Relaxed surfaces of LiNaInBi (P4/nmm)

Miller indices refer to the conventional cell with roughly a = 5.1 Å, c = 7.4 Å. A slab's termination, or an adsorbate's site, needn't be the most stable one. Unless it was free, the lattice is the bulk crystal's, which may come from another functional.

A (101) slab (6 Bi, 6 In, 6 Li and 6 Na atoms), relaxed in r2SCAN:
24
Lattice="5.1529 0 0 0 9.114 0 0 0 27.255" pbc="T T F"
In 3.865 2.647 7.597
Li 1.288 4.25 8.413
Na 3.865 8.531 8.39
Bi 3.865 5.352 9.275
Bi 1.288 1.305 9.384
Na 1.288 7.166 10.379
Li 3.865 2.538 10.617
In 1.288 3.99 11.367
In 3.865 8.832 11.813
Li 1.288 1.185 12.403
Na 3.865 5.633 12.579
Bi 3.865 2.412 13.569
Bi 1.288 7.45 13.685
Na 1.288 4.229 14.676
Li 3.865 8.676 14.852
In 1.288 1.03 15.442
In 3.865 5.871 15.888
Li 1.288 7.323 16.638
Na 3.865 2.695 16.876
Bi 3.865 8.556 17.871
Bi 1.288 4.51 17.98
Li 3.865 5.612 18.842
Na 1.288 1.33 18.865
In 1.288 7.214 19.658

A (001) slab (8 Bi, 8 In, 8 Li and 8 Na atoms), relaxed in r2SCAN with the first 12 atoms held:
32
Lattice="7.2874 0 0 0 7.2874 0 0 0 29.8549" pbc="T T F"
Bi 1.822 0 12.784
In 5.466 0 12.769
In 1.822 3.644 12.769
Bi 5.466 3.644 12.784
Na 0 1.822 14.927
Na 3.644 1.822 14.927
Na 0 5.466 14.927
Na 3.644 5.466 14.927
In 1.822 0 17.086
Bi 5.466 0 17.071
Bi 1.822 3.644 17.071
In 5.466 3.644 17.086
Na 3.644 1.822 7.991
Na 3.644 5.466 7.991
In 1.46 0 9.465
In 5.827 3.644 9.465
Bi 5.653 0 9.616
Bi 1.634 3.644 9.616
Li 3.644 1.822 11.173
Li 3.644 5.466 11.173
Li 0 1.822 11.334
Li 0 5.466 11.334
Li 3.644 1.822 18.521
Li 3.644 5.466 18.521
Li 0 1.822 18.682
Li 0 5.466 18.682
Bi 2.01 0 20.239
Bi 5.278 3.644 20.239
In 5.104 0 20.39
In 2.184 3.644 20.39
Na 0 1.822 21.864
Na 0 5.466 21.864

A (201) slab (10 Bi, 10 In, 10 Li and 10 Na atoms), relaxed in r2SCAN:
40
Lattice="5.1529 0 0 0 15.8934 0 0 0 28.044" pbc="T T F"
In 3.865 4.315 7.578
Li 1.288 6.015 7.754
Bi 3.865 7.35 8.485
Na 1.288 9.457 8.802
Na 3.865 1.516 9.322
Bi 1.288 3.52 9.591
In 3.865 11.599 10.051
Li 1.288 13.337 10.409
Li 3.865 4.997 10.555
In 1.288 6.69 10.619
Bi 3.865 14.628 11.141
Na 1.288 0.821 11.547
Na 3.865 8.55 11.513
Bi 1.288 10.726 11.992
Li 1.288 4.307 12.473
In 3.865 2.648 12.597
Li 3.865 12.175 13.075
In 1.288 13.869 13.301
Bi 3.865 5.729 13.422
Na 1.288 7.744 13.754
Na 3.865 15.69 14.29
Bi 1.288 1.811 14.622
In 3.865 9.565 14.744
Li 1.288 11.258 14.969
In 1.288 4.892 15.447
Li 3.865 3.233 15.571
Bi 3.865 12.707 16.052
Na 3.865 6.719 16.497
Na 1.288 14.883 16.531
Bi 1.288 8.805 16.903
In 3.865 0.85 17.425
Li 1.288 2.543 17.489
Li 3.865 10.097 17.635
In 1.288 11.835 17.993
Bi 3.865 4.02 18.453
Na 1.288 6.024 18.722
Na 3.865 13.976 19.242
Bi 1.288 0.19 19.559
Li 3.865 1.525 20.29
In 1.288 3.225 20.466
